Relaxed structures from a DFT study of Co at the Σ9 (221)[1-10] symmetric tilt grain boundary in fcc Rh

They can include metastable forms and reference structures, such as a clean host or a free molecule. Learned potentials proposed many of the starting structures, and made any amorphous part.

A periodic cell (CoRh151, net moment 3.5 μB), relaxed in r2SCAN with the first 24 atoms held:
152
Lattice="5.3749 8.0623 0 -5.3749 8.0623 0 0 0 24.6096" pbc="T T T"
Rh 0.672 2.05 0.546
Rh -2.016 10.112 0.546
Rh 0.672 10.112 0.546
Rh 3.359 10.112 0.546
Rh -0.672 4.211 1.101
Rh 2.016 4.21 1.101
Rh -0.672 12.273 1.101
Rh 2.016 12.273 1.101
Rh -2.016 6.545 1.684
Rh 0.672 6.545 1.684
Rh 3.359 6.545 1.684
Rh 0.672 14.607 1.684
Rh -0.672 2.514 22.925
Rh -3.359 10.576 22.925
Rh -0.672 10.576 22.925
Rh 2.016 10.576 22.925
Rh -4.703 8.241 23.508
Rh -2.016 8.241 23.508
Rh 0.672 8.241 23.508
Rh 3.359 8.241 23.508
Rh -3.359 6.081 24.064
Rh -0.672 6.081 24.064
Rh 2.016 6.081 24.064
Rh -0.672 14.143 24.064
Rh -3.36 8.731 2.367
Rh -0.672 8.731 2.367
Rh 2.015 8.73 2.366
Rh 4.701 8.73 2.366
Rh 0.671 2.921 3.014
Rh -2.016 10.982 3.021
Rh 0.671 10.983 3.014
Rh 3.358 10.984 3.012
Rh -3.36 5.169 3.61
Rh -0.672 5.168 3.61
Rh 2.015 5.17 3.61
Rh -0.672 13.232 3.61
Rh -4.705 7.392 4.246
Rh -2.017 7.391 4.248
Rh 0.67 7.392 4.246
Rh 3.358 7.392 4.252
Rh -0.674 1.571 4.904
Rh -3.362 9.631 4.91
Rh -0.672 9.631 4.909
Rh 2.015 9.634 4.904
Rh -2.015 3.831 5.52
Rh 0.673 3.831 5.522
Rh -2.015 11.895 5.517
Rh 0.672 11.894 5.522
Rh -3.36 6.053 6.155
Rh -0.672 6.052 6.155
Rh 2.016 6.054 6.159
Rh -0.673 14.116 6.159
Rh -4.701 8.277 6.784
Rh -2.017 8.275 6.792
Rh 0.668 8.277 6.784
Rh 3.358 8.271 6.791
Rh -0.67 2.468 7.404
Rh -3.357 10.537 7.409
Rh -0.674 10.537 7.409
Rh 2.014 10.531 7.404
Rh -2.015 4.712 8.06
Rh 0.677 4.712 8.062
Rh -2.015 12.784 8.066
Rh 0.667 12.774 8.062
Rh -3.363 6.934 8.699
Rh -0.669 6.933 8.699
Rh 2.021 6.924 8.72
Rh -0.679 14.987 8.72
Rh 0.672 1.116 9.295
Rh -2.016 9.185 9.297
Rh 0.671 9.178 9.296
Rh 3.359 9.176 9.289
Rh -0.669 3.37 9.938
Rh 2.012 11.433 9.938
Rh -0.681 11.459 9.95
Rh 2.024 3.397 9.95
Rh -2.016 5.551 10.623
Rh 0.679 5.552 10.617
Co 3.358 5.557 10.617
Rh 0.664 13.615 10.617
Rh -3.361 7.893 11.207
Rh -0.67 7.893 11.207
Rh 2.024 7.888 11.205
Rh 4.695 7.887 11.204
Rh 0.665 1.984 11.759
Rh 0.675 10.047 11.759
Rh -2.017 10.057 11.755
Rh 3.358 10.055 11.757
Rh -3.367 6.013 12.844
Rh -0.67 6.013 12.845
Rh 2.026 5.999 12.823
Rh -0.688 14.062 12.823
Rh -2.018 3.858 13.401
Rh 0.673 3.857 13.397
Rh -2.017 11.91 13.417
Rh 0.667 11.92 13.397
Rh -0.676 1.515 13.985
Rh -3.362 9.575 13.981
Rh -0.677 9.575 13.981
Rh 2.012 9.577 13.984
Rh -4.707 7.391 14.662
Rh -2.017 7.391 14.664
Rh 0.672 7.391 14.662
Rh 3.357 7.39 14.654
Rh -3.362 5.143 15.313
Rh -0.671 5.142 15.312
Rh 2.016 5.143 15.31
Rh -0.674 13.205 15.311
Rh 0.671 2.895 15.911
Rh -2.018 10.953 15.918
Rh 0.669 10.957 15.911
Rh 3.357 10.957 15.912
Rh -3.363 8.729 16.541
Rh -0.67 8.73 16.541
Rh 2.016 8.733 16.544
Rh 4.701 8.732 16.544
Rh -2.017 6.492 17.205
Rh 0.672 6.493 17.205
Rh 3.358 6.493 17.202
Rh 0.67 14.556 17.205
Rh -0.675 4.233 17.819
Rh 2.013 4.233 17.82
Rh -0.675 12.295 17.82
Rh 2.012 12.295 17.819
Rh 0.67 2.013 18.453
Rh -2.017 10.075 18.452
Rh 0.671 10.076 18.453
Rh 3.358 10.077 18.454
Rh -3.36 7.858 19.088
Rh -0.672 7.858 19.088
Rh 2.015 7.858 19.088
Rh 4.703 7.858 19.088
Rh -2.018 5.598 19.702
Rh 0.67 5.598 19.702
Rh 3.357 5.598 19.701
Rh 0.669 13.66 19.702
Rh -0.674 3.358 20.363
Rh 2.013 3.358 20.362
Rh -0.674 11.42 20.362
Rh 2.013 11.421 20.362
Rh 0.67 1.134 20.996
Rh -2.017 9.196 20.995
Rh 0.671 9.197 20.996
Rh 3.358 9.196 20.996
Rh -3.361 6.949 21.595
Rh -0.674 6.949 21.595
Rh 2.014 6.949 21.595
Rh -0.673 15.012 21.595
Rh -2.017 4.699 22.243
Rh 0.67 4.7 22.242
Rh -2.017 12.762 22.242
Rh 0.67 12.762 22.242

A slab (CoRh151, net moment 10.8 μB), relaxed in r2SCAN with the first 24 atoms held:
152
Lattice="5.3749 8.0623 0 -5.3749 8.0623 0 0 0 36.47" pbc="T T F"
Rh -0.674 2.498 16.539
Rh -3.361 10.56 16.539
Rh -0.673 10.56 16.539
Rh 2.014 10.56 16.539
Rh -4.705 8.234 17.149
Rh -2.017 8.234 17.149
Rh 0.67 8.234 17.149
Rh 3.358 8.234 17.149
Rh -3.361 6.07 17.683
Rh -0.674 6.07 17.683
Rh 2.014 6.069 17.683
Rh -0.673 14.132 17.683
Rh 0.67 2.067 18.78
Rh -2.017 10.13 18.78
Rh 0.67 10.13 18.78
Rh 3.358 10.13 18.78
Rh -0.674 4.225 19.342
Rh 2.014 4.225 19.342
Rh -0.673 12.287 19.342
Rh 2.014 12.287 19.342
Rh -2.017 6.571 19.915
Rh 0.67 6.571 19.915
Rh 3.358 6.571 19.915
Rh 0.67 14.633 19.915
Rh -3.365 5.971 6.5
Rh -0.677 5.971 6.5
Rh 2.01 5.971 6.5
Rh -0.677 14.034 6.5
Rh -2.021 3.79 7.075
Rh 0.666 3.79 7.075
Rh -2.021 11.852 7.075
Rh 0.666 11.852 7.075
Rh -0.677 1.584 7.682
Rh -3.365 9.647 7.682
Rh -0.677 9.647 7.682
Rh 2.01 9.647 7.682
Rh -4.706 7.412 8.236
Rh -2.019 7.412 8.236
Rh 0.669 7.412 8.236
Rh 3.356 7.412 8.236
Rh -3.36 5.15 8.933
Rh -0.673 5.15 8.933
Rh 2.014 5.15 8.933
Rh -0.673 13.212 8.933
Rh 0.671 2.882 9.568
Rh -2.016 10.944 9.568
Rh 0.671 10.944 9.568
Rh 3.359 10.944 9.568
Rh -3.36 8.699 10.165
Rh -0.673 8.7 10.165
Rh 2.015 8.699 10.165
Rh 4.702 8.699 10.165
Rh -2.017 6.474 10.822
Rh 0.67 6.474 10.822
Rh 3.357 6.474 10.822
Rh 0.67 14.536 10.822
Rh -0.675 4.232 11.431
Rh 2.013 4.231 11.431
Rh -0.675 12.294 11.431
Rh 2.013 12.294 11.431
Rh 0.669 2.007 12.081
Rh -2.018 10.069 12.081
Rh 0.669 10.069 12.081
Rh 3.357 10.069 12.081
Rh -3.361 7.854 12.703
Rh -0.674 7.854 12.703
Rh 2.014 7.854 12.703
Rh 4.701 7.854 12.703
Rh -2.018 5.595 13.331
Rh 0.67 5.595 13.33
Rh 3.357 5.595 13.331
Rh 0.67 13.658 13.33
Rh -0.675 3.347 13.989
Rh 2.012 3.348 13.989
Rh -0.675 11.41 13.989
Rh 2.012 11.41 13.989
Rh 0.669 1.122 14.62
Rh -2.018 9.185 14.62
Rh 0.669 9.184 14.62
Rh 3.356 9.184 14.62
Rh -3.362 6.948 15.224
Rh -0.675 6.948 15.224
Rh 2.012 6.948 15.224
Rh -0.675 15.01 15.224
Rh -2.019 4.691 15.861
Rh 0.669 4.69 15.861
Rh -2.019 12.753 15.861
Rh 0.668 12.753 15.861
Rh -3.363 8.754 20.606
Rh -0.675 8.754 20.606
Rh 2.012 8.754 20.606
Rh 4.7 8.754 20.607
Rh 0.669 2.942 21.249
Rh 0.668 11.004 21.249
Rh 3.356 11.005 21.25
Rh -2.019 11.005 21.253
Rh -0.672 5.185 21.85
Rh 2.014 5.188 21.846
Rh -0.676 13.251 21.846
Rh -3.364 5.185 21.85
Rh -4.706 7.411 22.479
Rh -2.019 7.409 22.477
Rh 0.668 7.412 22.479
Rh 3.356 7.41 22.478
Rh -0.673 1.593 23.14
Rh -3.36 9.657 23.143
Rh -0.676 9.657 23.143
Rh 2.013 9.655 23.14
Rh -2.017 3.857 23.764
Rh 0.668 3.857 23.759
Rh -2.018 11.913 23.767
Rh 0.673 11.919 23.76
Rh -3.36 6.072 24.389
Rh -0.676 6.072 24.388
Rh 2.011 6.07 24.387
Rh -0.673 14.132 24.387
Rh -4.7 8.296 25.038
Rh -2.019 8.301 25.041
Rh 0.663 8.296 25.039
Rh 3.357 8.292 25.041
Rh -0.672 2.472 25.645
Rh 2.013 10.535 25.645
Rh -3.354 10.532 25.655
Rh -0.681 10.531 25.656
Rh -2.017 4.702 26.298
Rh 0.672 4.696 26.295
Rh -2.017 12.757 26.299
Rh 0.669 12.757 26.295
Rh 2.009 6.94 26.902
Rh -3.347 6.964 26.903
Rh -0.686 6.963 26.903
Rh -0.666 15.002 26.902
Rh 0.691 1.148 27.532
Rh 0.65 9.211 27.532
Rh 3.358 9.212 27.53
Co -2.017 9.2 27.555
Rh -0.674 3.414 28.221
Rh 2.021 3.388 28.218
Rh -0.682 11.449 28.215
Rh 2.012 11.477 28.221
Rh -2.019 5.645 28.782
Rh 0.667 5.643 28.782
Rh 3.355 5.644 28.78
Rh 0.668 13.707 28.781
Rh 2.013 7.849 29.388
Rh 4.696 7.848 29.388
Rh -3.348 7.869 29.362
Rh -0.691 7.869 29.363
Rh -2.019 10.029 29.929
Rh 0.663 1.969 29.96
Rh 0.673 10.031 29.96
Rh 3.355 10.032 29.959

A slab (CoRh151, net moment 9.5 μB), relaxed in r2SCAN with the first 24 atoms held:
152
Lattice="5.3749 8.0623 0 -5.3749 8.0623 0 0 0 36.47" pbc="T T F"
Rh -0.674 2.498 16.539
Rh -3.361 10.56 16.539
Rh -0.673 10.56 16.539
Rh 2.014 10.56 16.539
Rh -4.705 8.234 17.149
Rh -2.017 8.234 17.149
Rh 0.67 8.234 17.149
Rh 3.358 8.234 17.149
Rh -3.361 6.07 17.683
Rh -0.674 6.07 17.683
Rh 2.014 6.069 17.683
Rh -0.673 14.132 17.683
Rh 0.67 2.067 18.78
Rh -2.017 10.13 18.78
Rh 0.67 10.13 18.78
Rh 3.358 10.13 18.78
Rh -0.674 4.225 19.342
Rh 2.014 4.225 19.342
Rh -0.673 12.287 19.342
Rh 2.014 12.287 19.342
Rh -2.017 6.571 19.915
Rh 0.67 6.571 19.915
Rh 3.358 6.571 19.915
Rh 0.67 14.633 19.915
Rh -3.366 5.97 6.5
Rh -0.678 5.97 6.501
Rh 2.009 5.97 6.501
Rh -0.678 14.033 6.5
Rh -2.022 3.789 7.075
Rh 0.665 3.789 7.075
Rh -2.022 11.851 7.076
Rh 0.665 11.851 7.075
Rh -0.678 1.584 7.682
Rh -3.366 9.646 7.682
Rh -0.678 9.646 7.682
Rh 2.009 9.646 7.682
Rh -4.707 7.411 8.236
Rh -2.02 7.411 8.236
Rh 0.667 7.411 8.236
Rh 3.355 7.411 8.237
Rh -3.361 5.149 8.933
Rh -0.674 5.149 8.933
Rh 2.013 5.149 8.933
Rh -0.674 13.211 8.933
Rh 0.67 2.881 9.569
Rh -2.017 10.943 9.569
Rh 0.67 10.943 9.569
Rh 3.358 10.943 9.569
Rh -3.361 8.699 10.165
Rh -0.674 8.699 10.166
Rh 2.013 8.699 10.166
Rh 4.701 8.699 10.166
Rh -2.018 6.473 10.822
Rh 0.669 6.473 10.822
Rh 3.356 6.473 10.822
Rh 0.669 14.535 10.822
Rh -0.676 4.231 11.431
Rh 2.012 4.231 11.431
Rh -0.676 12.293 11.431
Rh 2.012 12.293 11.431
Rh 0.668 2.006 12.081
Rh -2.019 10.069 12.081
Rh 0.668 10.069 12.081
Rh 3.356 10.069 12.081
Rh -3.362 7.853 12.703
Rh -0.674 7.853 12.703
Rh 2.013 7.853 12.703
Rh 4.701 7.853 12.703
Rh -2.018 5.595 13.331
Rh 0.669 5.595 13.331
Rh 3.357 5.595 13.331
Rh 0.669 13.657 13.331
Rh -0.676 3.347 13.989
Rh 2.012 3.347 13.989
Rh -0.676 11.409 13.989
Rh 2.012 11.409 13.989
Rh 0.669 1.122 14.62
Rh -2.019 9.184 14.62
Rh 0.668 9.184 14.62
Rh 3.356 9.184 14.62
Rh -3.363 6.948 15.224
Rh -0.675 6.948 15.224
Rh 2.012 6.948 15.224
Rh -0.675 15.01 15.224
Rh -2.019 4.69 15.861
Rh 0.668 4.691 15.861
Rh -2.019 12.753 15.861
Rh 0.668 12.753 15.861
Rh -3.363 8.754 20.608
Rh -0.675 8.754 20.608
Rh 2.012 8.753 20.607
Rh 4.7 8.753 20.607
Rh 0.668 2.944 21.25
Rh -2.019 11.007 21.251
Rh 0.669 11.006 21.25
Rh 3.356 11.006 21.25
Rh -3.361 5.189 21.847
Rh -0.675 5.189 21.847
Rh 2.014 5.188 21.848
Rh -0.676 13.25 21.848
Rh -4.707 7.41 22.479
Rh -2.019 7.41 22.486
Rh 0.67 7.41 22.479
Rh 3.356 7.411 22.478
Rh -0.674 1.593 23.141
Rh -3.363 9.657 23.14
Rh -0.673 9.657 23.14
Rh 2.014 9.655 23.141
Rh -2.017 3.855 23.764
Rh 0.67 3.854 23.762
Rh -2.017 11.915 23.769
Rh 0.67 11.916 23.762
Rh -3.364 6.067 24.391
Rh -0.672 6.068 24.391
Rh 2.014 6.071 24.386
Rh -0.675 14.133 24.386
Rh -4.705 8.294 25.04
Rh -2.018 8.288 25.018
Rh 0.668 8.294 25.04
Rh 3.357 8.293 25.041
Rh -0.673 2.477 25.647
Rh -3.36 10.538 25.647
Rh -0.674 10.537 25.647
Rh 2.014 10.539 25.646
Rh -2.015 4.704 26.311
Rh 0.669 4.704 26.294
Rh -2.016 12.761 26.305
Rh 0.674 12.766 26.294
Rh -3.356 6.949 26.908
Rh -0.675 6.949 26.908
Rh 2.013 6.941 26.902
Rh -0.67 15.003 26.902
Rh 0.674 1.155 27.539
Rh -2.017 9.214 27.53
Rh 0.668 9.218 27.539
Rh 3.358 9.214 27.534
Rh -0.667 3.415 28.23
Rh 2.008 11.478 28.23
Rh 2.019 3.405 28.254
Rh -0.681 11.467 28.253
Rh 0.672 5.641 28.789
Rh 3.354 5.644 28.786
Rh -2.02 5.655 28.793
Rh 0.661 13.703 28.789
Rh -3.36 7.877 29.399
Rh -0.679 7.877 29.4
Rh 2.005 7.852 29.394
Rh 4.702 7.852 29.393
Co -2.019 10.017 29.877
Rh 0.661 1.973 29.971
Rh 0.674 10.036 29.971
Rh 3.355 10.032 29.966

A slab (CoRh151, net moment 10.4 μB), relaxed in r2SCAN with the first 24 atoms held:
152
Lattice="5.3749 8.0623 0 -5.3749 8.0623 0 0 0 36.47" pbc="T T F"
Rh -0.674 2.498 16.539
Rh -3.361 10.56 16.539
Rh -0.673 10.56 16.539
Rh 2.014 10.56 16.539
Rh -4.705 8.234 17.149
Rh -2.017 8.234 17.149
Rh 0.67 8.234 17.149
Rh 3.358 8.234 17.149
Rh -3.361 6.07 17.683
Rh -0.674 6.07 17.683
Rh 2.014 6.069 17.683
Rh -0.673 14.132 17.683
Rh 0.67 2.067 18.78
Rh -2.017 10.13 18.78
Rh 0.67 10.13 18.78
Rh 3.358 10.13 18.78
Rh -0.674 4.225 19.342
Rh 2.014 4.225 19.342
Rh -0.673 12.287 19.342
Rh 2.014 12.287 19.342
Rh -2.017 6.571 19.915
Rh 0.67 6.571 19.915
Rh 3.358 6.571 19.915
Rh 0.67 14.633 19.915
Rh -3.365 5.971 6.5
Rh -0.677 5.971 6.5
Rh 2.01 5.971 6.5
Rh -0.677 14.033 6.5
Rh -2.021 3.79 7.075
Rh 0.666 3.79 7.075
Rh -2.021 11.852 7.075
Rh 0.666 11.852 7.075
Rh -0.677 1.584 7.682
Rh -3.365 9.647 7.682
Rh -0.677 9.647 7.682
Rh 2.01 9.647 7.682
Rh -4.706 7.411 8.236
Rh -2.019 7.412 8.236
Rh 0.669 7.412 8.236
Rh 3.356 7.412 8.236
Rh -3.36 5.15 8.933
Rh -0.673 5.15 8.933
Rh 2.014 5.15 8.933
Rh -0.673 13.212 8.933
Rh 0.671 2.882 9.568
Rh -2.016 10.944 9.568
Rh 0.671 10.944 9.568
Rh 3.359 10.944 9.568
Rh -3.36 8.699 10.165
Rh -0.673 8.699 10.165
Rh 2.015 8.699 10.166
Rh 4.702 8.699 10.165
Rh -2.017 6.474 10.822
Rh 0.67 6.474 10.822
Rh 3.358 6.474 10.822
Rh 0.67 14.536 10.822
Rh -0.675 4.231 11.431
Rh 2.013 4.231 11.431
Rh -0.675 12.294 11.431
Rh 2.013 12.294 11.431
Rh 0.669 2.007 12.081
Rh -2.018 10.069 12.081
Rh 0.669 10.069 12.081
Rh 3.357 10.069 12.081
Rh -3.361 7.854 12.703
Rh -0.673 7.854 12.703
Rh 2.014 7.854 12.703
Rh 4.701 7.854 12.703
Rh -2.018 5.595 13.33
Rh 0.67 5.595 13.331
Rh 3.357 5.595 13.33
Rh 0.67 13.658 13.331
Rh -0.675 3.347 13.988
Rh 2.012 3.347 13.989
Rh -0.675 11.41 13.989
Rh 2.012 11.41 13.989
Rh 0.669 1.122 14.62
Rh -2.018 9.184 14.62
Rh 0.669 9.184 14.62
Rh 3.356 9.184 14.62
Rh -3.363 6.948 15.224
Rh -0.675 6.948 15.224
Rh 2.013 6.948 15.224
Rh -0.675 15.01 15.224
Rh -2.019 4.691 15.861
Rh 0.669 4.691 15.861
Rh -2.019 12.753 15.861
Rh 0.669 12.753 15.861
Rh -3.362 8.753 20.606
Rh -0.675 8.753 20.608
Rh 2.012 8.753 20.606
Rh 4.7 8.753 20.608
Rh 0.668 2.943 21.249
Rh 3.357 11.005 21.25
Rh -2.019 11.004 21.251
Rh 0.669 11.004 21.251
Rh -3.362 5.187 21.847
Rh -0.674 5.187 21.847
Rh 2.013 5.187 21.847
Rh -0.675 13.246 21.852
Rh -4.706 7.409 22.48
Rh -2.019 7.409 22.479
Rh 0.669 7.409 22.479
Rh 3.355 7.409 22.48
Rh -0.674 1.59 23.142
Rh -3.362 9.652 23.137
Rh -0.674 9.653 23.142
Rh 2.013 9.652 23.138
Rh -2.017 3.853 23.763
Rh 0.67 3.853 23.763
Rh -2.018 11.913 23.769
Rh 0.671 11.914 23.768
Rh -3.364 6.068 24.387
Rh -0.675 6.068 24.387
Rh 2.015 6.067 24.388
Rh -0.674 14.129 24.38
Rh -4.705 8.291 25.038
Rh -2.019 8.291 25.04
Rh 0.67 8.291 25.041
Rh 3.355 8.291 25.037
Rh -0.674 2.473 25.642
Rh -3.354 10.54 25.636
Rh 2.008 10.541 25.636
Rh -0.673 10.536 25.654
Rh -2.018 4.695 26.302
Rh 0.673 4.695 26.302
Rh -2.012 12.764 26.308
Rh 0.668 12.764 26.308
Rh -3.365 6.941 26.903
Rh -0.673 6.941 26.902
Rh 2.019 6.94 26.904
Rh -0.673 15.02 26.929
Rh 0.664 1.147 27.538
Rh -2.021 9.211 27.535
Rh 0.676 9.211 27.535
Rh 3.364 9.209 27.538
Rh -0.675 3.402 28.231
Rh 2.012 3.403 28.236
Rh -0.674 11.478 28.245
Rh 2.014 11.466 28.237
Rh -2.024 5.64 28.786
Rh 0.669 5.64 28.785
Rh 3.353 5.654 28.793
Rh 0.666 13.716 28.792
Co 4.699 7.888 29.328
Rh -0.677 7.843 29.395
Rh 2.021 7.849 29.39
Rh -3.374 7.85 29.389
Rh 0.642 1.933 29.972
Rh -2.024 10.021 29.972
Rh 0.673 10.021 29.972
Rh 3.379 9.996 29.971
